Relaxed surfaces of C3Zr2Sc2Tl4 (P-3m1)

Miller indices refer to the conventional cell with roughly a = 3.4 Å, c = 22.0 Å. A slab's termination, or an adsorbate's site, needn't be the most stable one. Unless it was free, the lattice is the bulk crystal's, which may come from another functional.

A (0001) slab (3 C, 2 Sc, 4 Tl and 2 Zr atoms), relaxed in r2SCAN:
11
Lattice="3.3617 0 0 -1.6808 2.9113 0 0 0 33.7242" pbc="T T F"
Tl 0 1.941 7.55
Tl 1.681 0.97 10.382
Sc 0 0 12.964
C 0 1.941 14.099
Zr 1.681 0.97 15.526
C 0 0 16.862
Zr 0 1.941 18.198
C 1.681 0.97 19.626
Sc 0 0 20.76
Tl 0 1.941 23.343
Tl 1.681 0.97 26.174
